Relaxed point defects in ReAlSi (I4mm)

Each is one defect in a periodic cell, named by the atoms that it adds and removes. Nearby atoms may have rearranged, and its site needn't be the most stable one. Unless it was free, the lattice is the bulk crystal's, which may come from another functional.

One interstitial H atom (Al12HRe12Si12), relaxed in PBEsol with the lattice free:
37
Lattice="0 0 8.0312 -6.3666 6.344 0 -1.5904 -7.9287 -4.0156" pbc="T T T"
Re -4.742 -4.758 -3.951
Re -7.924 -1.573 -3.943
Si -3.144 -6.328 -2.718
Si -6.345 -3.188 -2.739
Al -4.896 -1.576 -1.368
Al -4.741 -4.746 -1.334
Al -1.561 -4.743 -1.332
Al -7.923 -1.57 -1.331
H -3.149 -1.577 -0.808
Re -3.147 -6.325 0.065
Re -6.331 -3.166 0.072
Re -3.151 -3.16 0.063
Re -6.332 0.018 0.074
Re -3.147 0.006 0.063
Re -6.333 3.172 0.074
Si -4.744 -4.755 1.298
Si -1.559 -4.749 1.302
Si -7.91 -1.551 1.277
Si -4.766 -1.577 1.318
Si -1.532 -1.578 1.318
Si -4.739 1.594 1.302
Al -3.148 -6.338 2.681
Al -6.332 -3.17 2.684
Al -3.153 -3.161 2.686
Al -6.333 0.016 2.688
Al -3.144 0.006 2.686
Al -6.332 3.174 2.688
Re -1.563 -4.749 4.078
Re -4.745 -1.578 4.084
Re -1.553 -1.576 4.084
Re -4.735 1.594 4.078
Si -3.151 -3.164 5.3
Si -6.347 0.037 5.292
Si -3.147 0.009 5.3
Si -6.318 3.153 5.292
Al -1.402 -1.579 6.664
Al -4.737 1.588 6.699
